Relaxed point defects in SiC (R3m)

Each is one defect in a periodic cell, named by the atoms that it adds and removes. Nearby atoms may have rearranged, and its site needn't be the most stable one. Unless it was free, the lattice is the bulk crystal's, which may come from another functional.

One interstitial F atom (C272FSi272, atomic moments summing to 0.6 μB), loosely relaxed in r2SCAN:
545
Lattice="-12.3111 0 0 -6.1555 -10.6617 0 -6.1555 3.5539 42.819" pbc="T T T"
C -17.003 -7.958 1.763
C -13.781 -7.957 1.764
C -10.763 -7.998 1.828
C -7.708 -7.997 1.828
C -15.39 -5.328 1.825
C -12.309 -5.322 1.829
C -9.234 -5.331 1.831
C -6.161 -5.32 1.829
C -13.851 -2.665 1.83
C -10.781 -2.675 1.829
C -7.688 -2.674 1.829
C -4.616 -2.665 1.829
C -9.237 -0.084 1.764
C -12.317 -0.003 1.826
C -6.154 -0.002 1.825
C -3.079 0 1.83
Si -12.297 -7.099 2.449
Si -6.17 -7.097 2.446
Si -9.232 -1.793 2.446
Si -16.909 -9.761 2.463
Si -13.867 -9.762 2.466
Si -10.776 -9.776 2.464
Si -7.69 -9.775 2.464
Si -15.389 -7.127 2.466
Si -9.234 -7.109 2.463
Si -13.855 -4.443 2.464
Si -10.775 -4.44 2.463
Si -7.691 -4.439 2.462
Si -4.611 -4.443 2.463
Si -12.312 -1.771 2.464
Si -6.154 -1.771 2.462
Si -3.078 -1.776 2.462
F -15.389 -8.883 3.112
C -16.992 -9.81 4.403
C -13.788 -9.811 4.406
C -10.766 -9.778 4.362
C -7.704 -9.777 4.363
C -12.307 -7.105 4.353
C -9.236 -7.108 4.358
C -6.163 -7.105 4.351
C -15.391 -7.034 4.407
C -13.851 -4.434 4.362
C -10.775 -4.444 4.359
C -7.696 -4.443 4.358
C -4.62 -4.434 4.362
C -12.319 -1.783 4.363
C -9.235 -1.785 4.351
C -6.151 -1.784 4.361
C -3.08 -1.778 4.36
Si -16.936 -7.995 4.994
Si -13.848 -7.995 4.995
Si -10.776 -8 4.982
Si -7.696 -7.998 4.982
Si -15.392 -5.301 5.013
Si -12.316 -5.332 4.982
Si -9.235 -5.331 4.982
Si -6.157 -5.332 4.981
Si -13.853 -2.666 4.987
Si -10.775 -2.665 4.982
Si -7.696 -2.665 4.982
Si -4.62 -2.667 4.986
Si -12.34 -0.017 5.013
Si -9.236 -0.009 4.994
Si -6.132 -0.019 5.013
Si -3.08 -0.002 4.987
C -16.933 -7.996 6.885
C -13.847 -7.994 6.886
C -10.774 -7.997 6.873
C -7.696 -7.998 6.873
C -15.391 -5.315 6.897
C -12.313 -5.331 6.874
C -9.235 -5.332 6.872
C -6.156 -5.331 6.873
C -13.853 -2.664 6.879
C -10.775 -2.667 6.873
C -7.696 -2.666 6.873
C -4.616 -2.665 6.879
C -12.326 -0.008 6.896
C -9.236 -0.005 6.886
C -6.143 -0.009 6.897
C -3.079 -0.002 6.879
Si -18.471 -8.887 7.511
Si -15.389 -8.885 7.507
Si -12.311 -8.888 7.511
Si -9.235 -8.886 7.506
Si -16.929 -6.217 7.511
Si -13.852 -6.215 7.511
Si -10.774 -6.22 7.504
Si -7.695 -6.22 7.503
Si -12.314 -3.554 7.507
Si -9.235 -3.554 7.503
Si -6.156 -3.554 7.504
Si -15.39 -3.549 7.52
Si -13.856 -0.892 7.52
Si -10.778 -0.891 7.512
Si -7.693 -0.89 7.51
Si -4.613 -0.892 7.519
C -18.469 -8.884 9.406
C -15.389 -8.885 9.404
C -12.311 -8.886 9.405
C -9.235 -8.885 9.402
C -16.929 -6.219 9.405
C -13.851 -6.218 9.406
C -10.773 -6.22 9.4
C -7.694 -6.219 9.4
C -12.313 -3.554 9.404
C -9.233 -3.554 9.4
C -6.156 -3.553 9.401
C -15.39 -3.55 9.411
C -13.854 -0.89 9.412
C -10.774 -0.89 9.406
C -7.694 -0.889 9.405
C -4.614 -0.891 9.41
Si -16.929 -7.997 10.027
Si -13.85 -7.996 10.027
Si -10.774 -7.997 10.026
Si -7.697 -7.997 10.025
Si -15.391 -5.33 10.028
Si -12.312 -5.332 10.026
Si -9.234 -5.332 10.023
Si -6.156 -5.33 10.026
Si -13.852 -2.666 10.031
Si -10.773 -2.667 10.026
Si -7.695 -2.666 10.026
Si -4.619 -2.666 10.033
Si -12.313 -0.001 10.028
Si -9.234 -0.001 10.027
Si -6.155 -0.002 10.028
Si -3.08 0 10.032
C -16.928 -7.996 11.915
C -13.85 -7.996 11.915
C -10.771 -7.996 11.914
C -7.694 -7.996 11.914
C -15.388 -5.331 11.916
C -12.31 -5.33 11.915
C -9.233 -5.331 11.912
C -6.156 -5.33 11.914
C -13.849 -2.665 11.917
C -10.772 -2.666 11.914
C -7.694 -2.666 11.914
C -4.617 -2.665 11.919
C -12.311 0.001 11.916
C -9.233 0.001 11.915
C -6.155 0.001 11.916
C -3.077 0.001 11.918
Si -18.467 -7.108 12.545
Si -15.389 -7.108 12.546
Si -12.311 -7.108 12.544
Si -9.233 -7.108 12.545
Si -16.928 -4.443 12.546
Si -13.85 -4.443 12.546
Si -10.772 -4.443 12.545
Si -7.695 -4.443 12.545
Si -15.389 -1.777 12.547
Si -12.311 -1.777 12.546
Si -9.233 -1.778 12.544
Si -6.157 -1.777 12.546
Si -13.85 0.889 12.546
Si -10.772 0.889 12.546
Si -7.694 0.888 12.546
Si -4.617 0.889 12.546
C -18.466 -7.108 14.439
C -15.388 -7.108 14.44
C -12.311 -7.107 14.439
C -9.233 -7.108 14.439
C -16.927 -4.442 14.439
C -13.85 -4.443 14.44
C -10.772 -4.442 14.439
C -7.694 -4.442 14.439
C -15.389 -1.777 14.44
C -12.31 -1.777 14.44
C -9.233 -1.777 14.439
C -6.155 -1.777 14.44
C -13.849 0.889 14.44
C -10.772 0.889 14.44
C -7.694 0.889 14.44
C -4.616 0.889 14.44
Si -16.927 -7.995 15.063
Si -13.849 -7.995 15.063
Si -10.771 -7.995 15.063
Si -7.693 -7.996 15.063
Si -15.388 -5.33 15.063
Si -12.31 -5.33 15.063
Si -9.233 -5.33 15.063
Si -6.154 -5.33 15.063
Si -13.849 -2.665 15.063
Si -10.771 -2.664 15.063
Si -7.694 -2.665 15.062
Si -4.616 -2.665 15.063
Si -12.31 0.001 15.063
Si -9.233 0.001 15.063
Si -6.155 0.001 15.063
Si -3.076 0.001 15.063
C -20.006 -7.997 16.951
C -16.928 -7.997 16.951
C -13.85 -7.997 16.951
C -10.773 -7.997 16.951
C -18.467 -5.331 16.951
C -15.389 -5.331 16.951
C -12.311 -5.332 16.951
C -9.233 -5.331 16.951
C -16.928 -2.666 16.951
C -13.85 -2.666 16.951
C -10.772 -2.666 16.951
C -7.695 -2.666 16.95
C -15.389 -0.001 16.951
C -12.311 -0.001 16.951
C -9.233 -0.001 16.951
C -6.156 -0.001 16.951
Si -18.466 -8.885 17.581
Si -15.388 -8.885 17.581
Si -12.311 -8.885 17.581
Si -9.233 -8.885 17.581
Si -16.927 -6.219 17.581
Si -13.849 -6.219 17.581
Si -10.771 -6.219 17.581
Si -7.694 -6.219 17.582
Si -15.388 -3.554 17.582
Si -12.31 -3.554 17.581
Si -9.233 -3.554 17.582
Si -6.155 -3.554 17.581
Si -13.849 -0.888 17.581
Si -10.771 -0.888 17.581
Si -7.694 -0.888 17.581
Si -4.616 -0.888 17.582
C -18.467 -8.885 19.475
C -15.389 -8.885 19.475
C -12.311 -8.885 19.475
C -9.233 -8.885 19.475
C -16.928 -6.22 19.475
C -13.85 -6.22 19.475
C -10.772 -6.22 19.475
C -7.695 -6.22 19.476
C -15.389 -3.555 19.476
C -12.311 -3.555 19.475
C -9.233 -3.555 19.476
C -6.156 -3.555 19.475
C -13.85 -0.889 19.475
C -10.773 -0.889 19.475
C -7.694 -0.889 19.475
C -4.617 -0.889 19.476
Si -20.007 -7.998 20.098
Si -16.929 -7.997 20.098
Si -13.851 -7.998 20.098
Si -10.773 -7.998 20.098
Si -18.468 -5.332 20.099
Si -15.39 -5.332 20.098
Si -12.312 -5.332 20.098
Si -9.234 -5.332 20.099
Si -16.929 -2.667 20.098
Si -13.851 -2.667 20.098
Si -10.773 -2.667 20.098
Si -7.695 -2.667 20.098
Si -15.39 -0.001 20.098
Si -12.312 -0.001 20.098
Si -9.234 -0.002 20.098
Si -6.156 -0.001 20.098
C -20.005 -7.996 21.986
C -16.927 -7.996 21.986
C -13.849 -7.996 21.986
C -10.772 -7.996 21.986
C -18.466 -5.331 21.986
C -15.388 -5.331 21.986
C -12.311 -5.331 21.986
C -9.233 -5.331 21.986
C -16.927 -2.666 21.986
C -13.85 -2.665 21.986
C -10.772 -2.666 21.986
C -7.694 -2.666 21.986
C -15.388 0 21.986
C -12.311 0 21.986
C -9.233 0 21.986
C -6.155 0 21.986
Si -18.467 -7.109 22.616
Si -15.389 -7.109 22.616
Si -12.311 -7.109 22.616
Si -9.234 -7.109 22.616
Si -16.928 -4.443 22.616
Si -13.85 -4.443 22.616
Si -10.773 -4.443 22.616
Si -7.695 -4.443 22.616
Si -15.389 -1.778 22.616
Si -12.311 -1.778 22.616
Si -9.234 -1.778 22.616
Si -6.156 -1.778 22.616
Si -13.85 0.888 22.616
Si -10.772 0.888 22.616
Si -7.695 0.888 22.616
Si -4.617 0.888 22.616
C -18.466 -7.108 24.51
C -15.388 -7.108 24.51
C -12.311 -7.108 24.51
C -9.233 -7.108 24.51
C -16.927 -4.442 24.51
C -13.85 -4.442 24.51
C -10.772 -4.442 24.51
C -7.694 -4.442 24.511
C -15.388 -1.777 24.51
C -12.311 -1.777 24.51
C -9.233 -1.777 24.51
C -6.155 -1.777 24.51
C -13.849 0.889 24.51
C -10.772 0.889 24.51
C -7.694 0.888 24.51
C -4.616 0.888 24.51
Si -20.004 -7.995 25.133
Si -16.926 -7.996 25.132
Si -13.849 -7.996 25.132
Si -10.771 -7.996 25.132
Si -18.465 -5.33 25.133
Si -15.387 -5.33 25.133
Si -12.31 -5.33 25.132
Si -9.232 -5.33 25.133
Si -16.926 -2.665 25.133
Si -13.849 -2.664 25.132
Si -10.771 -2.664 25.132
Si -7.693 -2.664 25.133
Si -15.387 0.001 25.132
Si -12.31 0.001 25.132
Si -9.232 0.001 25.132
Si -6.154 0.001 25.133
C -20.005 -7.996 27.02
C -16.927 -7.997 27.02
C -13.849 -7.997 27.02
C -10.772 -7.996 27.02
C -18.466 -5.331 27.021
C -15.388 -5.331 27.02
C -12.311 -5.331 27.02
C -9.233 -5.331 27.021
C -16.927 -2.665 27.02
C -13.849 -2.666 27.02
C -10.771 -2.665 27.02
C -7.694 -2.665 27.021
C -15.388 0 27.02
C -12.31 0 27.02
C -9.233 0 27.02
C -6.155 0 27.02
Si -13.849 -6.219 27.65
Si -10.771 -6.219 27.65
Si -15.387 -3.553 27.65
Si -12.31 -3.553 27.65
Si -16.926 -0.888 27.65
Si -13.849 -0.888 27.65
Si -10.771 -0.888 27.65
Si -15.387 1.778 27.65
Si -12.309 1.778 27.65
Si -9.232 1.778 27.65
Si -6.154 1.778 27.65
Si -20.004 -6.219 27.65
Si -16.926 -6.219 27.65
Si -18.465 -3.553 27.65
Si -9.232 -3.553 27.65
Si -7.693 -0.888 27.65
C -20.005 -6.219 29.544
C -16.927 -6.219 29.544
C -13.849 -6.219 29.544
C -10.771 -6.219 29.544
C -18.466 -3.554 29.544
C -15.388 -3.554 29.543
C -12.311 -3.554 29.543
C -9.233 -3.554 29.544
C -16.927 -0.889 29.544
C -13.849 -0.888 29.543
C -10.772 -0.889 29.544
C -7.694 -0.889 29.544
C -15.388 1.777 29.544
C -12.311 1.777 29.544
C -9.233 1.777 29.544
C -6.155 1.777 29.544
Si -20.006 -7.997 30.166
Si -16.928 -7.997 30.166
Si -13.85 -7.997 30.166
Si -10.773 -7.997 30.166
Si -18.467 -5.332 30.167
Si -15.389 -5.331 30.166
Si -12.311 -5.331 30.166
Si -9.234 -5.331 30.167
Si -16.928 -2.666 30.167
Si -13.85 -2.666 30.166
Si -10.773 -2.666 30.166
Si -7.695 -2.666 30.167
Si -15.389 -0.001 30.166
Si -12.311 -0.001 30.166
Si -9.234 -0.001 30.166
Si -6.156 -0.001 30.167
C -20.005 -7.996 32.054
C -16.928 -7.996 32.054
C -13.85 -7.996 32.054
C -10.772 -7.996 32.054
C -18.467 -5.33 32.054
C -15.389 -5.33 32.054
C -12.311 -5.331 32.054
C -9.233 -5.331 32.054
C -16.928 -2.665 32.054
C -13.85 -2.665 32.054
C -10.772 -2.665 32.054
C -7.694 -2.665 32.055
C -15.389 0 32.054
C -12.311 0 32.054
C -9.233 0 32.054
C -6.155 0 32.054
Si -21.545 -7.108 32.685
Si -18.467 -7.108 32.685
Si -15.389 -7.108 32.684
Si -12.312 -7.108 32.684
Si -20.006 -4.443 32.685
Si -16.928 -4.442 32.685
Si -13.851 -4.442 32.684
Si -10.773 -4.443 32.684
Si -18.467 -1.777 32.685
Si -15.39 -1.777 32.685
Si -12.312 -1.777 32.684
Si -9.234 -1.777 32.685
Si -16.928 0.888 32.685
Si -13.851 0.888 32.684
Si -10.773 0.888 32.684
Si -7.695 0.888 32.684
C -21.544 -7.107 34.578
C -18.466 -7.107 34.578
C -15.389 -7.107 34.577
C -12.311 -7.107 34.577
C -20.005 -4.442 34.579
C -16.928 -4.441 34.578
C -13.85 -4.442 34.578
C -10.772 -4.442 34.578
C -18.466 -1.777 34.578
C -15.388 -1.776 34.578
C -12.311 -1.777 34.577
C -9.233 -1.776 34.578
C -16.927 0.889 34.578
C -13.85 0.889 34.578
C -10.772 0.889 34.577
C -7.694 0.889 34.577
Si -21.544 -5.33 35.202
Si -18.465 -5.33 35.202
Si -15.388 -5.329 35.201
Si -12.31 -5.329 35.201
Si -20.004 -2.664 35.202
Si -16.926 -2.664 35.203
Si -13.849 -2.664 35.202
Si -10.772 -2.664 35.201
Si -18.465 0.001 35.201
Si -15.388 0.001 35.202
Si -12.31 0.001 35.201
Si -9.232 0.002 35.2
Si -16.927 2.667 35.201
Si -13.849 2.666 35.202
Si -10.771 2.667 35.2
Si -7.694 2.667 35.2
C -21.543 -5.33 37.088
C -18.465 -5.33 37.089
C -15.388 -5.329 37.087
C -12.311 -5.33 37.088
C -20.004 -2.664 37.089
C -16.926 -2.664 37.09
C -13.849 -2.664 37.09
C -10.771 -2.664 37.088
C -18.465 0.001 37.088
C -15.388 0.001 37.09
C -12.31 0.001 37.087
C -9.232 0.002 37.086
C -16.927 2.666 37.088
C -13.849 2.666 37.089
C -10.77 2.666 37.086
C -7.694 2.666 37.086
Si -23.082 -6.218 37.72
Si -20.004 -6.218 37.72
Si -16.925 -6.219 37.719
Si -13.85 -6.219 37.719
Si -21.543 -3.552 37.721
Si -18.464 -3.552 37.722
Si -15.387 -3.552 37.723
Si -12.31 -3.552 37.721
Si -20.004 -0.885 37.72
Si -16.926 -0.887 37.723
Si -13.848 -0.887 37.722
Si -10.77 -0.885 37.719
Si -18.466 1.778 37.719
Si -15.387 1.778 37.721
Si -12.308 1.778 37.719
Si -9.232 1.779 37.72
C -23.083 -6.218 39.611
C -20.004 -6.218 39.611
C -16.924 -6.22 39.61
C -13.851 -6.219 39.61
C -21.543 -3.552 39.611
C -18.465 -3.552 39.614
C -15.387 -3.552 39.617
C -12.31 -3.552 39.613
C -20.005 -0.883 39.61
C -16.926 -0.886 39.617
C -13.848 -0.886 39.617
C -10.771 -0.884 39.609
C -18.468 1.778 39.61
C -15.387 1.778 39.613
C -12.307 1.777 39.609
C -9.232 1.779 39.613
Si -21.543 -5.329 40.241
Si -18.462 -5.332 40.235
Si -15.388 -5.331 40.239
Si -12.313 -5.332 40.234
Si -20.006 -2.659 40.235
Si -16.928 -2.664 40.242
Si -13.848 -2.664 40.243
Si -10.77 -2.659 40.235
Si -18.467 0.003 40.24
Si -15.387 0.003 40.243
Si -12.308 0.003 40.241
Si -9.233 0.003 40.24
Si -16.931 2.666 40.235
Si -13.844 2.666 40.236
Si -10.771 2.666 40.24
Si -7.695 2.666 40.239
C -21.545 -5.331 42.125
C -18.458 -5.335 42.114
C -15.388 -5.332 42.127
C -12.32 -5.336 42.114
C -20.005 -2.655 42.115
C -16.928 -2.665 42.132
C -13.85 -2.665 42.133
C -10.772 -2.656 42.114
C -18.468 0.002 42.128
C -15.388 0.002 42.133
C -12.309 0.002 42.128
C -9.233 0.003 42.128
C -16.937 2.661 42.114
C -13.842 2.662 42.115
C -10.77 2.665 42.127
C -7.695 2.666 42.127
Si -19.99 -4.432 42.738
Si -10.787 -4.433 42.739
Si -15.388 3.538 42.739
Si -18.465 -7.107 42.758
Si -15.388 -7.108 42.759
Si -12.31 -7.107 42.76
Si -16.927 -4.445 42.757
Si -13.85 -4.444 42.758
Si -18.468 -1.774 42.758
Si -15.389 -1.776 42.761
Si -12.307 -1.774 42.758
Si -9.233 -1.775 42.758
Si -16.93 0.891 42.758
Si -13.846 0.891 42.758
Si -10.77 0.89 42.759
Si -7.695 0.891 42.759
